Relaxed structures: Fm-3m Ba2MgWO6(110) on R-3m Ba3As2O8(01-12)

1 cell of Ba2MgWO6(110) on 1 of Ba3As2O8(01-12), with [1-10] along [2-1-10]; the film is strained by +0.7% and −3.3% in the plane and +1.2% along its normal. The learned potential PET-MAD placed the film on the substrate, for up to three pairs of terminations. DFT then relaxed up to 6 Å on each side of the interface, with the rest of the substrate held and the rest of the film rigid, and the same atoms of each slab alone.

The interface (8 As, 26 Ba, 7 Mg, 74 O and 7 W atoms), relaxed in r2SCAN+rVV10:
122
Lattice="5.7519 0 0 0 7.8091 0 0 0 53.76" pbc="T T F"
O 5.748 6.041 7.448
Ba 2.874 5.348 7.966
O 5.743 1.013 8.229
As 5.748 7.21 8.666
O 1.447 3.78 9.53
O 4.304 3.78 9.531
O 1.406 6.942 9.643
O 4.342 6.939 9.647
Ba 2.877 1.481 9.688
As 0 3.589 10.399
O 0.002 2.083 11.174
Ba 2.877 5.319 11.513
O 5.75 4.791 11.617
O 2.876 0.257 12.063
Ba 0.001 7.519 12.195
O 2.877 2.972 12.553
As 2.876 1.452 13.275
O 1.488 5.877 13.979
O 4.264 5.877 13.979
Ba 0 3.573 14.113
O 1.488 1.268 14.247
O 4.264 1.268 14.247
As 2.876 5.693 14.951
O 2.876 4.159 15.672
Ba 0 7.438 15.966
O 2.876 6.899 16.156
O 0 2.364 16.579
Ba 2.876 1.825 16.769
O 0 5.104 17.063
As 0 3.571 17.783
O 1.388 0.186 18.488
O 4.364 0.186 18.488
Ba 2.876 5.691 18.622
O 1.388 3.387 18.755
O 4.364 3.387 18.755
As 0 0.002 19.46
O 0.008 6.283 20.161
Ba 2.871 1.747 20.503
O 0 1.184 20.687
O 2.866 4.456 21.065
Ba 0 3.942 21.245
O 2.929 7.191 21.501
As 2.886 5.679 22.257
O 4.295 2.372 23.14
O 1.44 5.504 23.11
O 4.315 5.456 23.125
Ba 5.683 7.746 23.098
O 1.517 2.243 23.192
As 2.939 1.955 24.077
O 3.093 0.338 24.506
Ba 0.066 4.135 24.849
O 2.89 2.824 25.549
O 1.437 5.996 26.354
O 4.484 5.994 26.353
Ba 2.963 0.208 27.189
O 0.086 0.283 27.502
O 0.081 4.076 27.599
W 0.085 6.173 27.576
Ba 2.958 4.245 27.73
Mg 0.087 2.186 28.041
O 1.429 6.124 29.034
O 4.49 6.13 29.032
O 1.627 2.135 29.187
O 4.296 2.133 29.185
O 2.963 4.074 30.549
Mg 2.961 6.1 30.513
Ba 0.086 0.173 30.583
O 2.96 0.277 30.643
W 2.962 2.153 30.589
Ba 0.085 4.194 30.565
O 1.586 2.195 31.93
O 4.338 2.193 31.929
O 1.455 6.081 32.093
O 4.468 6.082 32.093
O 0.087 0.165 33.467
Ba 2.962 0.225 33.465
Mg 0.086 2.176 33.465
Ba 2.961 4.127 33.465
O 0.085 4.187 33.463
W 0.086 6.08 33.465
O 1.455 6.079 34.838
O 4.468 6.08 34.837
O 1.592 2.177 34.982
O 4.331 2.176 34.982
Ba 0.085 0.222 36.354
O 2.961 0.282 36.352
W 2.962 2.176 36.354
Ba 0.086 4.129 36.354
O 2.963 4.069 36.355
Mg 2.962 6.08 36.354
O 1.592 2.176 37.726
O 4.33 2.174 37.727
O 1.455 6.081 37.871
O 4.468 6.082 37.871
O 0.087 0.165 39.245
Ba 2.962 0.225 39.243
Mg 0.086 2.176 39.243
Ba 2.961 4.127 39.243
O 0.085 4.187 39.241
W 0.086 6.08 39.243
O 1.455 6.079 40.616
O 4.468 6.08 40.615
O 1.592 2.177 40.76
O 4.331 2.176 40.76
O 2.959 0.282 42.119
W 2.962 2.176 42.098
O 2.962 4.07 42.124
Ba 0.086 0.142 42.161
Ba 0.086 4.21 42.163
Mg 2.961 6.081 42.162
O 1.637 2.174 43.528
O 4.285 2.172 43.528
O 1.462 6.082 43.645
O 4.46 6.082 43.647
Mg 0.085 2.176 44.689
Ba 2.962 0.075 45.007
Ba 2.961 4.278 45.008
O 0.084 0.243 45.067
O 0.083 4.109 45.063
W 0.084 6.082 45.215
O 1.503 6.078 46.31
O 4.418 6.079 46.311

The strained slab of Fm-3m Ba2MgWO6(110) alone (14 Ba, 7 Mg, 42 O and 7 W atoms), relaxed in r2SCAN+rVV10:
70
Lattice="5.7519 0 0 0 7.8091 0 0 0 33.6" pbc="T T F"
O 1.5 6.079 6.827
O 4.425 6.081 6.827
W 0.086 6.08 7.923
Ba 2.962 0.085 8.141
O 0.087 0.243 8.082
O 0.085 4.108 8.083
Ba 2.962 4.266 8.141
Mg 0.086 2.175 8.467
O 1.466 6.08 9.501
O 4.458 6.081 9.501
O 1.638 2.176 9.617
O 4.287 2.175 9.616
Ba 0.086 0.136 10.979
O 2.961 0.28 11.025
O 2.963 4.071 11.026
Ba 0.086 4.215 10.979
Mg 2.962 6.08 10.985
W 2.962 2.175 11.05
O 1.588 2.176 12.373
O 4.336 2.175 12.373
O 1.456 6.08 12.542
O 4.469 6.081 12.542
O 0.088 0.165 13.916
Ba 2.963 0.224 13.914
Mg 0.086 2.175 13.914
Ba 2.962 4.126 13.915
O 0.086 4.186 13.912
W 0.087 6.08 13.914
O 1.455 6.078 15.287
O 4.469 6.08 15.286
O 1.593 2.177 15.431
O 4.332 2.176 15.431
Ba 0.086 0.222 16.803
O 2.961 0.282 16.801
W 2.962 2.175 16.803
Ba 0.087 4.129 16.803
O 2.964 4.069 16.805
Mg 2.962 6.08 16.803
O 1.593 2.175 18.175
O 4.331 2.174 18.176
O 1.456 6.08 18.32
O 4.469 6.081 18.32
O 0.088 0.165 19.694
Ba 2.963 0.224 19.692
Mg 0.086 2.175 19.692
Ba 2.962 4.126 19.692
O 0.086 4.186 19.69
W 0.087 6.08 19.692
O 1.455 6.078 21.065
O 4.469 6.08 21.064
O 1.593 2.177 21.209
O 4.332 2.176 21.209
W 2.963 2.176 22.547
Ba 0.087 0.141 22.611
O 2.96 0.281 22.568
O 2.963 4.07 22.573
Ba 0.087 4.21 22.612
Mg 2.962 6.08 22.611
O 1.638 2.173 23.977
O 4.285 2.172 23.977
O 1.463 6.081 24.094
O 4.461 6.082 24.096
Mg 0.086 2.175 25.138
Ba 2.963 0.074 25.456
O 0.085 0.242 25.516
O 0.084 4.109 25.512
Ba 2.962 4.277 25.457
W 0.085 6.081 25.664
O 1.503 6.078 26.759
O 4.419 6.079 26.76
